Relaxed structures: BaRhO6I

One point defect at a time was put into BaRhO6I: Rh interstitial; H interstitial; He interstitial. The perfect cell has 27 atoms. Its lattice was held, and the atoms relaxed.

BaRhO6I (P312), relaxed in LDA (SIESTA):
{"group": "P312", "cell": {"a": 5.287, "c": 5.619}, "sites": [["Ba", "1a", 0, 0, 0], ["I", "1f", "2/3", "1/3", 0.5], ["O", "6l", 0.0087, 0.376, 0.6948], ["Rh", "1d", "1/3", "2/3", 0.5]]}

A neutral Rh interstitial in BaRhO6I (P312), 27-atom cell, spin-polarized, relaxed in r2SCAN (VASP):
28
Lattice="5.2325 0 5.7884 -2.6163 4.5315 5.7884 -2.6163 -4.5315 5.7884" pbc="T T T"
O -1.022 1.628 3.832
O -0.902 -1.605 3.96
O 2.299 -0.203 4.463
Ba -0.079 0.127 5.772
O 1.129 -1.782 7.246
O -1.902 -2.555 7.321
I -0.071 -3.279 7.405
O 3.249 0.068 7.491
O 1.011 1.605 7.63
O -1.917 0.2 7.675
O -1.621 2.94 7.753
Rh 2.647 -1.539 8.634
I 2.632 1.463 8.58
Rh -2.702 -1.389 8.655
I -2.577 1.609 8.761
Rh 0.101 3.007 8.856
O 1.988 0.039 9.668
O -3.362 0.224 9.779
O 1.785 2.595 9.84
Rh -0.031 -2.879 9.885
O -1.063 1.693 9.888
O 1.854 -2.714 9.984
O -1.279 -1.513 9.967
Ba 2.462 4.363 11.499
Ba 0.278 0.13 11.568
O 0.818 -1.735 13.312
O 1.187 1.733 13.358
O -1.419 -0.184 13.595

A neutral Rh interstitial in BaRhO6I (P312), 27-atom cell, spin-polarized, relaxed in PBEsol (VASP):
28
Lattice="5.2353 0 5.7301 -2.6177 4.5339 5.7301 -2.6177 -4.5339 5.7301" pbc="T T T"
O -0.962 1.649 3.819
O -0.936 -1.599 3.945
O 2.234 -0.222 4.375
Ba -0.09 0.075 5.755
O -1.892 -2.507 7.169
O 1.116 -1.743 7.242
I -0.078 -3.33 7.294
O 3.271 0.03 7.421
O 1.009 1.62 7.547
O -1.952 0.175 7.553
O -1.589 2.966 7.646
I 2.658 1.471 8.509
Rh 2.633 -1.534 8.563
Rh -2.675 -1.395 8.556
I -2.584 1.612 8.67
Rh 0.109 3.002 8.746
O 2.001 0.033 9.604
O -3.347 0.175 9.701
Rh -0.068 -2.927 9.811
O -1.234 -1.502 9.846
O -1.025 1.702 9.784
O 1.768 2.618 9.769
O 1.779 -2.631 9.899
Ba 2.466 4.411 11.376
Ba 0.261 0.11 11.452
O 0.881 -1.713 13.176
O 1.124 1.743 13.224
O -1.383 -0.237 13.444

A neutral H interstitial in BaRhO6I (P312), 27-atom cell, spin-polarized, relaxed in r2SCAN (VASP):
28
Lattice="5.2325 0 5.7884 -2.6163 4.5315 5.7884 -2.6163 -4.5315 5.7884" pbc="T T T"
Ba 0.008 -0.091 0.189
O -0.835 -1.603 3.898
O 1.759 0.024 3.939
O -1.124 1.7 4.009
Ba -0.037 0.044 5.839
O -1.638 -2.789 7.617
O 0.933 -1.692 7.607
O 3.197 0.174 7.592
O -1.673 2.733 7.578
O -1.997 0.089 7.654
O 0.993 1.684 7.653
I -0.116 -2.971 8.706
Rh 2.666 -1.452 8.657
Rh -2.718 -1.444 8.732
I -2.616 1.539 8.705
I 2.549 1.564 8.721
Rh -0.048 3.051 8.705
O 2.068 -3.025 9.735
O -1.076 -1.621 9.848
O 1.93 0.099 9.781
O -3.379 0.153 9.783
O -1.073 1.659 9.79
O 1.661 2.872 9.802
Ba -0.072 0.058 11.6
O 0.805 -1.662 13.431
O -2.057 0.086 13.375
O 1.069 1.721 13.369
H -0.189 0.765 14.994

A neutral H interstitial in BaRhO6I (P312), 27-atom cell, spin-polarized, relaxed in PBEsol (VASP):
28
Lattice="5.2353 0 5.7301 -2.6177 4.5339 5.7301 -2.6177 -4.5339 5.7301" pbc="T T T"
Ba 0.003 -0.077 0.198
O -0.87 -1.572 3.862
O 1.75 -0.015 3.917
O -1.087 1.717 3.986
Ba -0.028 0.033 5.79
O -1.656 -2.788 7.545
O 0.953 -1.681 7.524
O 3.18 0.138 7.488
O -1.643 2.751 7.48
O -1.998 0.049 7.562
O 0.966 1.716 7.556
I -0.107 -2.969 8.647
Rh 2.667 -1.453 8.562
Rh -2.722 -1.447 8.645
I -2.619 1.54 8.614
I 2.549 1.563 8.638
Rh -0.048 3.052 8.622
O 2.09 -3.024 9.629
O -3.405 0.104 9.688
O 1.928 0.052 9.697
O -1.041 1.682 9.71
O 1.628 2.905 9.72
O -1.103 -1.58 9.763
Ba -0.082 0.056 11.489
O 1.035 1.745 13.205
O 0.847 -1.655 13.274
O -2.037 0.064 13.252
H -0.159 0.762 14.817

A neutral H interstitial in BaRhO6I (P312), 27-atom cell, spin-polarized, relaxed in LDA (SIESTA):
28
Lattice="5.2872 0 5.6193 -2.6436 4.5789 5.6193 -2.6436 -4.5789 5.6193" pbc="T T T"
Ba -0.016 -0.056 0.267
O -0.918 -1.455 3.733
O 1.698 -0.082 3.837
O -0.999 1.737 3.94
Ba -0.03 0.02 5.735
O 3.1 0.082 7.259
O -1.559 2.742 7.255
O -1.677 -2.771 7.397
O 0.995 -1.72 7.382
O -2.047 -0.037 7.382
O 0.94 1.813 7.376
Rh 2.69 -1.469 8.374
I -2.647 1.556 8.44
Rh -2.75 -1.476 8.484
I 2.565 1.575 8.499
Rh -0.049 3.094 8.458
I -0.085 -3.001 8.554
O 2.185 -3.048 9.444
O -3.526 0 9.497
O -1.159 -1.529 9.598
O 1.931 -0.07 9.551
O -0.971 1.737 9.551
O 1.566 3.029 9.575
Ba -0.077 0.058 11.292
O 1.008 1.839 12.864
O 0.939 -1.685 12.975
O -2.051 0.044 13.006
H -0.077 0.757 14.538

A neutral He interstitial in BaRhO6I (P312), 27-atom cell, relaxed in r2SCAN (VASP):
{"group": "R32", "cell": {"a": 9.063, "c": 17.365}, "sites": [["Ba", "9e", 0, 0.6646, 0.5], ["He", "3b", 0, 0, 0.5], ["I", "9d", 0, 0.3327, 0], ["O", "18f", 0.0829, 0.217, 0.9374], ["O", "18f", 0.0845, 0.2196, 0.2706], ["O", "18f", 0.0875, 0.2188, 0.6065], ["Rh", "3a", 0, 0, 0], ["Rh", "6c", 0, 0, 0.3318]]}

A neutral He interstitial in BaRhO6I (P312), 27-atom cell, relaxed in PBEsol (VASP):
{"group": "R32", "cell": {"a": 9.068, "c": 17.19}, "sites": [["Ba", "9e", 0, 0.6643, 0.5], ["He", "3b", 0, 0, 0.5], ["I", "9d", 0, 0.3326, 0], ["O", "18f", 0.083, 0.2125, 0.9364], ["O", "18f", 0.0847, 0.2152, 0.2694], ["O", "18f", 0.0886, 0.2146, 0.6059], ["Rh", "3a", 0, 0, 0], ["Rh", "6c", 0, 0, 0.3315]]}
